Relaxed structures from a DFT study of cyclo[C(CH2CH3)CH2CHCHCHCH] adsorbed on Mo(321)

They can include metastable forms and reference structures, such as a clean host or a free molecule. Learned potentials proposed many of the starting structures, and made any amorphous part.

A slab (C8H11Mo66), relaxed in rev-vdW-DF2 with the first 30 atoms held:
85
Lattice="9.9571 0 0 -1.9914 11.1768 0 0 0 25" pbc="T T F"
Mo 0 0 6
Mo 7.966 1.863 6
Mo 5.974 3.726 6
Mo 3.983 5.588 6
Mo 1.991 7.451 6
Mo 0 9.314 6
Mo 2.987 0.532 6.841
Mo 0.996 2.395 6.841
Mo 8.961 4.258 6.841
Mo 6.97 6.121 6.841
Mo 4.978 7.983 6.841
Mo 2.987 9.846 6.841
Mo 5.974 1.065 7.683
Mo 3.983 2.927 7.683
Mo 1.991 4.79 7.683
Mo 0 6.653 7.683
Mo 7.966 8.516 7.683
Mo 5.974 10.379 7.683
Mo 8.961 1.597 8.525
Mo 6.97 3.46 8.525
Mo 4.978 5.322 8.525
Mo 2.987 7.185 8.525
Mo 0.996 9.048 8.525
Mo -0.996 10.911 8.525
Mo 3.983 0.266 9.366
Mo 1.991 2.129 9.366
Mo 0 3.992 9.366
Mo 7.966 5.854 9.366
Mo 5.974 7.717 9.366
Mo 3.983 9.58 9.366
Mo 6.993 0.793 10.207
Mo 4.991 2.65 10.214
Mo 3.009 4.525 10.218
Mo 1.018 6.39 10.213
Mo -0.976 8.25 10.227
Mo 6.99 10.108 10.222
Mo 2.018 8.764 11.047
Mo 0.036 10.616 11.044
Mo 0.048 1.303 11.07
Mo 8.003 3.163 11.068
Mo 6.007 5.034 11.066
Mo 4.013 6.906 11.084
Mo 3.006 1.851 11.878
Mo 1.028 3.722 11.89
Mo -0.96 5.566 11.904
Mo 7.007 7.436 11.901
Mo 5.02 9.296 11.911
Mo 2.999 11.163 11.905
Mo 0.022 7.96 12.747
Mo 8.014 0.514 12.773
Mo 5.981 2.377 12.771
Mo 4.004 4.21 12.774
Mo 2.014 6.123 12.784
Mo 8.011 9.828 12.786
Mo 1.017 1.11 13.456
Mo 8.925 2.958 13.48
Mo 6.933 4.807 13.482
Mo 4.963 6.652 13.483
Mo 2.942 8.507 13.585
Mo 1.074 10.43 13.561
Mo 1.946 3.449 14.192
Mo -0.044 5.296 14.228
Mo 7.943 7.148 14.214
Mo 4.122 10.977 14.229
Mo 5.934 9.005 14.265
Mo 4.037 1.515 14.39
C 1.793 9.335 15.714
H 0.925 8.705 15.925
C 3.088 8.72 15.851
C 1.588 10.786 15.889
C 4.282 9.583 16.028
C 4.771 0.461 16.195
H 3.759 2.446 16.191
H 3.112 7.683 16.203
H 0.646 11.035 16.394
H 6.338 2.769 16.495
H 5.143 9.026 16.471
H 6.879 0.351 16.815
C 3.992 10.882 16.795
C 4.434 1.781 16.869
C 5.607 2.651 17.309
H 5.258 3.654 17.591
H 3.725 1.607 17.702
H 3.737 10.651 17.854
H 6.115 2.213 18.182

A slab (C8H11Mo66), relaxed in rev-vdW-DF2 with the first 30 atoms held:
85
Lattice="9.9571 0 0 -1.9914 11.1768 0 0 0 25" pbc="T T F"
Mo 0 0 6
Mo 7.966 1.863 6
Mo 5.974 3.726 6
Mo 3.983 5.588 6
Mo 1.991 7.451 6
Mo 0 9.314 6
Mo 2.987 0.532 6.841
Mo 0.996 2.395 6.841
Mo 8.961 4.258 6.841
Mo 6.97 6.121 6.841
Mo 4.978 7.983 6.841
Mo 2.987 9.846 6.841
Mo 5.974 1.065 7.683
Mo 3.983 2.927 7.683
Mo 1.991 4.79 7.683
Mo 0 6.653 7.683
Mo 7.966 8.516 7.683
Mo 5.974 10.379 7.683
Mo 8.961 1.597 8.525
Mo 6.97 3.46 8.525
Mo 4.978 5.322 8.525
Mo 2.987 7.185 8.525
Mo 0.996 9.048 8.525
Mo -0.996 10.911 8.525
Mo 3.983 0.266 9.366
Mo 1.991 2.129 9.366
Mo 0 3.992 9.366
Mo 7.966 5.854 9.366
Mo 5.974 7.717 9.366
Mo 3.983 9.58 9.366
Mo 6.991 0.797 10.222
Mo 4.999 2.667 10.214
Mo 3.013 4.528 10.218
Mo 1.022 6.39 10.221
Mo -0.976 8.241 10.217
Mo 6.984 10.103 10.22
Mo 0.034 1.301 11.07
Mo 8.001 3.162 11.067
Mo 6.014 5.038 11.068
Mo 4.027 6.895 11.057
Mo 2.035 8.759 11.072
Mo 0.035 10.613 11.071
Mo 5 0.019 11.874
Mo 3.007 1.859 11.889
Mo 1.032 3.71 11.897
Mo -0.953 5.566 11.894
Mo 6.996 7.454 11.925
Mo 4.983 9.327 11.88
Mo 7.966 0.479 12.786
Mo 5.991 2.36 12.77
Mo 4.012 4.258 12.775
Mo 2.024 6.104 12.767
Mo 0.038 7.955 12.783
Mo 7.993 9.818 12.783
Mo 0.983 10.415 13.449
Mo 0.955 1.095 13.475
Mo 8.927 2.93 13.481
Mo 6.973 4.804 13.474
Mo 4.997 6.685 13.514
Mo 3 8.581 13.456
Mo 3.932 1.617 14.194
Mo 1.951 3.443 14.226
Mo -0.007 5.266 14.234
Mo 8.003 7.098 14.251
Mo 6.037 9.03 14.377
Mo 3.929 10.85 14.359
H 4.993 6.381 15.802
H 5.018 0.38 15.915
C 5.172 7.483 15.857
C 6.56 7.834 16.177
H 3.096 8.003 16.163
H 7.319 7.035 16.386
C 4.369 9.763 16.404
C 5.771 10.133 16.525
C 4.085 8.276 16.577
C 6.82 9.193 16.567
H 1.547 9.603 16.635
H 8.013 0.01 16.679
H 7.84 9.522 16.771
C 3.37 10.786 16.814
C 2.032 10.288 17.347
H 5.81 0.364 17.482
H 1.346 11.133 17.509
H 4.057 8.016 17.659
H 2.169 9.762 18.304

A slab (C8H11Mo66), relaxed in rev-vdW-DF2 with the first 30 atoms held:
85
Lattice="9.9571 0 0 -1.9914 11.1768 0 0 0 25" pbc="T T F"
Mo 0 0 6
Mo 7.966 1.863 6
Mo 5.974 3.726 6
Mo 3.983 5.588 6
Mo 1.991 7.451 6
Mo 0 9.314 6
Mo 2.987 0.532 6.841
Mo 0.996 2.395 6.841
Mo 8.961 4.258 6.841
Mo 6.97 6.121 6.841
Mo 4.978 7.983 6.841
Mo 2.987 9.846 6.841
Mo 5.974 1.065 7.683
Mo 3.983 2.927 7.683
Mo 1.991 4.79 7.683
Mo 0 6.653 7.683
Mo 7.966 8.516 7.683
Mo 5.974 10.379 7.683
Mo 8.961 1.597 8.525
Mo 6.97 3.46 8.525
Mo 4.978 5.322 8.525
Mo 2.987 7.185 8.525
Mo 0.996 9.048 8.525
Mo -0.996 10.911 8.525
Mo 3.983 0.266 9.366
Mo 1.991 2.129 9.366
Mo 0 3.992 9.366
Mo 7.966 5.854 9.366
Mo 5.974 7.717 9.366
Mo 3.983 9.58 9.366
Mo 6.994 0.799 10.213
Mo 5.003 2.66 10.222
Mo 3.004 4.518 10.221
Mo 1.016 6.379 10.211
Mo -0.979 8.246 10.216
Mo 6.99 10.11 10.22
Mo 6.006 5.032 11.04
Mo 0.029 1.318 11.079
Mo 8.001 3.182 11.076
Mo 4.027 6.891 11.076
Mo 2.031 8.754 11.064
Mo 0.031 10.622 11.069
Mo 3.022 1.834 11.893
Mo 1.037 3.709 11.911
Mo -0.981 5.584 11.866
Mo 6.995 7.429 11.891
Mo 5.016 9.306 11.899
Mo 3.027 11.153 11.895
Mo 5.993 2.383 12.745
Mo 7.988 0.534 12.784
Mo 4.011 4.241 12.757
Mo 2.011 6.108 12.783
Mo 0.028 7.959 12.758
Mo 7.99 9.803 12.776
Mo 0.972 1.082 13.482
Mo 4.962 6.703 13.463
Mo 2.956 8.548 13.482
Mo 0.964 10.384 13.48
Mo 8.941 2.96 13.561
Mo 6.987 4.835 13.564
Mo 3.964 1.55 14.21
Mo 2.034 3.408 14.214
Mo 5.945 9.054 14.224
Mo 3.945 10.883 14.223
Mo 0.024 5.326 14.265
Mo 7.938 7.181 14.324
C 7.638 3.738 15.7
H 7.109 2.786 15.804
H 4.923 3.939 15.812
C 6.825 4.947 15.871
C 9.052 3.731 16.019
H 6.964 7.118 16.115
C -0.94 6.205 16.242
H -0.441 2.777 16.289
H 4.813 5.635 16.261
C 5.419 4.719 16.417
C -0.235 4.936 16.413
C 7.511 6.147 16.482
H -0.445 7.063 16.715
H 0.688 4.883 16.996
H 7.3 6.266 17.564
C 5.377 4.312 17.896
H 5.958 3.393 18.066
H 4.34 4.117 18.21
H 5.779 5.093 18.56

A slab (C8H11Mo66), relaxed in rev-vdW-DF2 with the first 30 atoms held:
85
Lattice="9.9571 0 0 -1.9914 11.1768 0 0 0 25" pbc="T T F"
Mo 0 0 6
Mo 7.966 1.863 6
Mo 5.974 3.726 6
Mo 3.983 5.588 6
Mo 1.991 7.451 6
Mo 0 9.314 6
Mo 2.987 0.532 6.841
Mo 0.996 2.395 6.841
Mo 8.961 4.258 6.841
Mo 6.97 6.121 6.841
Mo 4.978 7.983 6.841
Mo 2.987 9.846 6.841
Mo 5.974 1.065 7.683
Mo 3.983 2.927 7.683
Mo 1.991 4.79 7.683
Mo 0 6.653 7.683
Mo 7.966 8.516 7.683
Mo 5.974 10.379 7.683
Mo 8.961 1.597 8.525
Mo 6.97 3.46 8.525
Mo 4.978 5.322 8.525
Mo 2.987 7.185 8.525
Mo 0.996 9.048 8.525
Mo -0.996 10.911 8.525
Mo 3.983 0.266 9.366
Mo 1.991 2.129 9.366
Mo 0 3.992 9.366
Mo 7.966 5.854 9.366
Mo 5.974 7.717 9.366
Mo 3.983 9.58 9.366
Mo 6.992 0.793 10.219
Mo 4.998 2.668 10.213
Mo 3.014 4.527 10.22
Mo 1.022 6.389 10.218
Mo -0.976 8.241 10.218
Mo 6.986 10.102 10.224
Mo 0.034 1.302 11.068
Mo 8 3.161 11.066
Mo 6.015 5.042 11.07
Mo 4.027 6.893 11.064
Mo 2.037 8.76 11.07
Mo 0.035 10.614 11.067
Mo 4.996 0.015 11.863
Mo 3.01 1.856 11.89
Mo 1.032 3.71 11.898
Mo -0.953 5.564 11.891
Mo 6.992 7.455 11.929
Mo 4.99 9.321 11.891
Mo 7.965 0.477 12.787
Mo 5.99 2.366 12.767
Mo 4.012 4.256 12.776
Mo 2.018 6.107 12.77
Mo 0.041 7.958 12.774
Mo 7.997 9.822 12.775
Mo 0.954 1.087 13.47
Mo 8.928 2.933 13.481
Mo 6.971 4.8 13.472
Mo 4.98 6.692 13.522
Mo 3.003 8.584 13.455
Mo 0.983 10.416 13.456
Mo 3.924 1.603 14.192
Mo 1.949 3.441 14.226
Mo -0.004 5.265 14.235
Mo 8.001 7.091 14.237
Mo 3.958 10.867 14.319
Mo 5.988 9.025 14.422
H 4.909 6.466 15.901
H 5.123 0.322 15.955
C 5.221 7.532 15.962
C 6.646 7.746 16.178
H 7.335 6.867 16.308
H 3.253 8.339 16.386
C 4.757 9.909 16.406
C 7.103 9.061 16.518
C 6.188 10.128 16.509
H 6.575 11.145 16.579
C 4.297 8.48 16.718
H 8.169 9.251 16.654
H 7.12 1.604 16.83
C 3.828 11.022 16.816
H 3.015 10.586 17.42
C 6.421 1.074 17.493
H 5.622 1.783 17.756
H 4.324 8.295 17.816
H 6.953 0.788 18.413

A slab (C8H11Mo66), relaxed in rev-vdW-DF2 with the first 30 atoms held:
85
Lattice="9.9571 0 0 -1.9914 11.1768 0 0 0 25" pbc="T T F"
Mo 0 0 6
Mo 7.966 1.863 6
Mo 5.974 3.726 6
Mo 3.983 5.588 6
Mo 1.991 7.451 6
Mo 0 9.314 6
Mo 2.987 0.532 6.841
Mo 0.996 2.395 6.841
Mo 8.961 4.258 6.841
Mo 6.97 6.121 6.841
Mo 4.978 7.983 6.841
Mo 2.987 9.846 6.841
Mo 5.974 1.065 7.683
Mo 3.983 2.927 7.683
Mo 1.991 4.79 7.683
Mo 0 6.653 7.683
Mo 7.966 8.516 7.683
Mo 5.974 10.379 7.683
Mo 8.961 1.597 8.525
Mo 6.97 3.46 8.525
Mo 4.978 5.322 8.525
Mo 2.987 7.185 8.525
Mo 0.996 9.048 8.525
Mo -0.996 10.911 8.525
Mo 3.983 0.266 9.366
Mo 1.991 2.129 9.366
Mo 0 3.992 9.366
Mo 7.966 5.854 9.366
Mo 5.974 7.717 9.366
Mo 3.983 9.58 9.366
Mo 6.986 0.793 10.211
Mo 5.003 2.663 10.217
Mo 3.011 4.525 10.216
Mo 1.023 6.387 10.227
Mo -0.981 8.244 10.222
Mo 6.994 10.11 10.206
Mo 2.021 8.757 11.039
Mo 0.038 1.3 11.069
Mo 8.005 3.173 11.058
Mo 6.01 5.045 11.076
Mo 4.029 6.904 11.083
Mo 0.043 10.614 11.07
Mo 3.029 1.851 11.894
Mo 1.034 3.694 11.894
Mo -0.957 5.577 11.909
Mo 6.998 7.455 11.916
Mo 4.995 9.312 11.876
Mo 3.001 11.169 11.874
Mo 2.013 6.098 12.746
Mo 7.98 0.513 12.753
Mo 5.999 2.365 12.769
Mo 4.007 4.26 12.775
Mo 0.037 7.965 12.786
Mo 8.003 9.819 12.789
Mo 0.958 1.084 13.488
Mo 8.933 2.928 13.477
Mo 6.971 4.795 13.454
Mo 3.063 8.548 13.541
Mo 0.993 10.422 13.462
Mo 4.961 6.673 13.564
Mo 3.959 1.572 14.225
Mo 1.966 3.414 14.221
Mo 0.011 5.262 14.201
Mo 7.986 7.133 14.283
Mo 6.075 9.115 14.283
Mo 3.933 10.896 14.282
H 5.015 5.86 15.563
C 3.578 7.569 15.567
H 2.657 7.015 15.787
C 3.453 9.016 15.862
H 7.661 6.152 16.092
C 4.797 6.831 16.125
C 6.058 7.672 16.225
C 4.672 9.757 16.225
H 2.519 9.33 16.338
C 5.897 9.064 16.513
H 4.557 10.743 16.71
C 7.289 6.996 16.774
H 8.105 7.74 16.873
H 6.727 9.623 16.959
H 4.522 6.412 17.117
H 6.41 5.425 18.021
C 7.106 6.271 18.116
H 8.069 5.875 18.469
H 6.712 6.966 18.873
